Relaxed surfaces of Ti4N3 (C2/m)

Miller indices refer to the conventional cell with roughly a = 9.9 Å, b = 3.0 Å, c = 5.2 Å, beta = 100.2°. A slab's termination, or an adsorbate's site, needn't be the most stable one. Unless it was free, the lattice is the bulk crystal's, which may come from another functional.

A (31-1) slab (15 N and 20 Ti atoms), relaxed in r2SCAN:
35
Lattice="5.9682 0 0 2.8889 5.94 0 0 0 23.3218" pbc="T T F"
N 1.462 1.436 7.349
N 4.433 1.519 7.318
N 7.383 4.456 7.322
Ti 3.044 0.043 7.527
Ti 5.871 0.068 7.452
Ti 2.859 2.928 7.513
Ti 6.006 2.881 7.517
Ti 4.441 1.509 9.465
N 2.941 2.967 9.528
Ti 7.355 4.446 9.544
N 5.87 5.934 9.542
Ti 1.501 1.499 9.57
N 5.935 2.962 9.552
Ti 4.455 4.405 9.595
Ti 2.895 3.022 11.576
Ti 5.856 5.925 11.638
N 1.477 1.49 11.661
Ti 5.956 2.994 11.684
N 4.412 4.452 11.666
N 7.4 4.467 11.656
Ti 2.949 5.897 11.746
Ti 7.356 4.514 13.727
N 0.014 0.012 13.794
N 2.988 0.017 13.77
Ti 1.453 1.481 13.752
N 5.942 2.986 13.779
Ti 4.456 4.474 13.778
Ti 4.482 1.471 13.857
Ti 0.096 0.051 15.808
Ti 2.917 0.099 15.805
Ti 5.879 2.936 15.794
Ti 3.052 2.911 15.87
N 1.492 1.543 15.972
N 4.49 1.461 16.004
N 4.429 4.464 16

A (101) slab (15 N and 20 Ti atoms), relaxed in r2SCAN:
35
Lattice="2.9987 0 0 0 12.0132 0 0 0 23.13" pbc="T T F"
N 1.499 1.527 7.333
N 1.499 4.534 7.332
N 1.499 7.529 7.297
Ti 0 0.184 7.467
Ti 0 3.111 7.5
Ti 0 6.007 7.544
Ti 0 8.853 7.459
N 0 0.055 9.462
Ti 1.499 1.543 9.49
N 0 3.041 9.495
Ti 1.499 4.459 9.505
Ti 1.499 7.638 9.489
N 0 9.078 9.459
Ti 1.499 10.576 9.527
Ti 0 9.063 11.51
Ti 0 3.164 11.575
N 1.499 4.605 11.557
Ti 0 6.089 11.62
N 1.499 7.576 11.565
N 1.499 10.548 11.573
Ti 0 11.989 11.555
N 0 0.099 13.635
Ti 1.499 1.596 13.64
Ti 1.499 4.577 13.603
Ti 1.499 7.515 13.641
Ti 1.499 10.693 13.625
N 0 3.084 13.668
N 0 6.074 13.671
Ti 0 0.028 15.63
Ti 0 9.145 15.586
Ti 0 2.955 15.663
Ti 0 6.299 15.671
N 1.499 1.612 15.797
N 1.499 7.624 15.833
N 1.499 10.619 15.798

A (201) slab (12 N and 16 Ti atoms), relaxed in r2SCAN:
28
Lattice="2.9987 0 0 1.4993 7.8063 0 0 0 26.7012" pbc="T T F"
Ti 1.499 6.43 7.503
N 2.999 5.126 7.677
Ti 1.499 3.775 8.325
N 2.999 2.311 8.494
Ti 1.499 0.982 8.91
N 1.499 7.246 9.3
Ti 2.999 5.864 9.743
Ti 2.999 2.77 10.603
N 1.499 1.399 10.938
Ti 1.499 7.769 11.285
N 2.999 6.338 11.748
Ti 1.499 4.9 12.175
N 2.999 3.446 12.546
Ti 1.499 2.069 12.938
Ti 2.999 6.81 13.763
N 1.499 5.433 14.155
Ti 2.999 3.979 14.526
N 1.499 2.542 14.953
Ti 2.999 1.11 15.416
N 2.999 7.48 15.763
Ti 1.499 6.109 16.098
Ti 1.499 3.016 16.959
N 2.999 1.634 17.401
Ti 1.499 0.091 17.791
N 1.499 6.568 18.208
Ti 2.999 5.104 18.376
N 1.499 3.753 19.024
Ti 2.999 2.449 19.198

A (001) slab (9 N and 12 Ti atoms), relaxed in r2SCAN:
21
Lattice="2.9987 0 0 1.4993 4.9531 0 0 0 28.5477" pbc="T T F"
Ti 1.499 1.387 7.496
N 2.999 2.666 7.912
Ti 1.499 3.978 8.589
N 1.499 0.439 9.204
Ti 2.999 1.784 9.894
N 1.499 3.156 10.469
Ti 2.999 4.452 11.054
Ti 1.499 2.429 12.426
N 2.999 3.727 13.013
Ti 2.999 0.116 13.675
N 1.499 1.481 14.274
Ti 2.999 2.845 14.872
N 1.499 4.187 15.535
Ti 1.5 0.532 16.122
Ti 1.499 3.462 17.494
N 2.999 4.759 18.079
Ti 2.999 1.178 18.654
N 1.499 2.523 19.344
Ti 2.999 3.936 19.959
N 2.999 0.295 20.636
Ti 1.499 1.574 21.051
